Relaxed structures: Pbcn W2C(010) on R-3c AlF3(01-12)

1 cell of W2C(010) on 1 of AlF3(01-12), with [100] along [2-1-10]; the film is strained by +1.9% and −3.8% in the plane and +0.8% along its normal. The learned potential PET-MAD placed the film on the substrate, for up to three pairs of terminations. DFT then relaxed up to 6 Å on each side of the interface, with the rest of the substrate held and the rest of the film rigid, and the same atoms of each slab alone.

The interface (12 Al, 8 C, 36 F and 16 W atoms), relaxed in r2SCAN+rVV10:
72
Lattice="4.7951 0 0 0 4.9969 0 0 0 46.08" pbc="T T F"
F 4.311 1.122 6.585
F 1.106 4.502 7.911
F 1.519 2.048 7.966
Al 0.034 0.986 8.167
Al 2.393 3.463 8.516
F 3.426 4.879 8.629
F 3.85 2.482 8.678
F 0.468 0.884 10.021
F 1.852 3.39 10.16
F 3.352 1.811 11.462
F 3.835 4.304 11.459
Al 0.007 0.793 11.781
Al 2.402 3.288 11.86
F 0.957 2.273 12.178
F 1.441 4.771 12.178
F 4.311 0.692 13.557
F 2.882 3.191 13.557
F 1.441 1.61 14.936
F 0.957 4.108 14.936
Al 0 0.593 15.286
Al 2.398 3.092 15.286
F 3.839 2.075 15.635
F 3.354 4.573 15.635
F 0.484 0.494 17.014
F 1.913 2.993 17.014
F 3.354 1.412 18.393
F 3.839 3.911 18.393
Al 0 0.395 18.743
Al 2.398 2.894 18.743
F 0.957 1.877 19.092
F 1.441 4.376 19.092
F 4.311 0.297 20.471
F 2.882 2.795 20.471
F 1.427 1.205 21.872
F 0.926 3.706 21.855
Al 4.776 0.195 22.243
Al 2.384 2.699 22.166
F 3.321 4.185 22.538
F 3.828 1.694 22.553
F 1.925 2.627 23.896
F 0.373 0.086 23.994
F 3.294 1.001 25.436
F 3.824 3.531 25.483
Al 2.344 2.532 25.577
Al 4.761 0.034 25.888
F 0.867 1.577 25.896
F 1.442 4.041 25.982
F 2.617 2.365 27.322
C 4.763 0.075 28.282
W 1.261 1.579 28.878
W 3.574 3.517 28.869
C 0.02 2.561 30.128
W 1.279 4.237 30.104
W 3.576 0.877 30.158
C 2.408 0.05 31.703
W 1.189 1.741 31.712
W 3.656 3.373 31.713
W 3.649 0.873 33.231
C 2.42 2.558 33.195
W 1.194 4.24 33.238
C 0.022 0.059 34.777
W 1.265 1.737 34.753
W 3.578 3.375 34.751
C 0.022 2.556 36.245
W 3.574 0.87 36.257
W 1.265 4.242 36.257
W 1.14 1.71 37.835
W 3.698 3.401 37.833
C 2.418 0.056 37.856
W 3.711 1.038 39.088
W 1.117 4.076 39.086
C 2.418 2.559 39.458

The strained slab of Pbcn W2C(010) alone (8 C and 16 W atoms), relaxed in r2SCAN+rVV10:
24
Lattice="4.7951 0 0 0 4.9969 0 0 0 24" pbc="T T F"
C 0.061 0.016 6.537
W 1.344 1.54 6.9
W 3.572 3.489 6.9
W 3.578 0.859 8.132
C 0.061 2.515 8.134
W 1.339 4.17 8.132
C 2.458 0.016 9.716
W 1.199 1.702 9.742
W 3.718 3.328 9.742
W 3.689 0.826 11.245
C 2.458 2.514 11.209
W 1.227 4.204 11.246
C 0.06 0.017 12.793
W 1.303 1.695 12.769
W 3.616 3.333 12.767
W 3.612 0.828 14.273
C 0.061 2.514 14.261
W 1.303 4.2 14.273
W 3.737 3.359 15.849
C 2.457 0.014 15.872
W 1.178 1.667 15.851
W 3.749 0.996 17.104
W 1.156 4.034 17.102
C 2.457 2.517 17.474

The strained slab of Pbcn W2C(010) alone (8 C and 16 W atoms), relaxed in r2SCAN+rVV10:
24
Lattice="4.7951 0 0 0 4.9969 0 0 0 24" pbc="T T F"
C 4.782 0.029 6.49
W 0.989 1.699 6.783
W 3.792 3.35 6.783
C 2.39 2.525 8.117
W 3.639 0.866 8.231
W 1.14 4.183 8.227
C 2.388 0.026 9.699
W 1.16 1.694 9.687
W 3.617 3.355 9.687
W 3.564 0.854 11.228
W 1.213 4.194 11.228
C 4.786 2.524 11.259
C 4.786 0.025 12.733
W 1.228 1.702 12.77
W 3.549 3.347 12.77
W 3.621 0.847 14.282
C 2.388 2.522 14.307
W 1.157 4.199 14.281
C 2.388 0.025 15.816
W 1.158 1.695 15.812
W 3.623 3.357 15.808
W 3.754 0.874 17.18
W 1.02 4.179 17.179
C 4.784 2.525 17.472
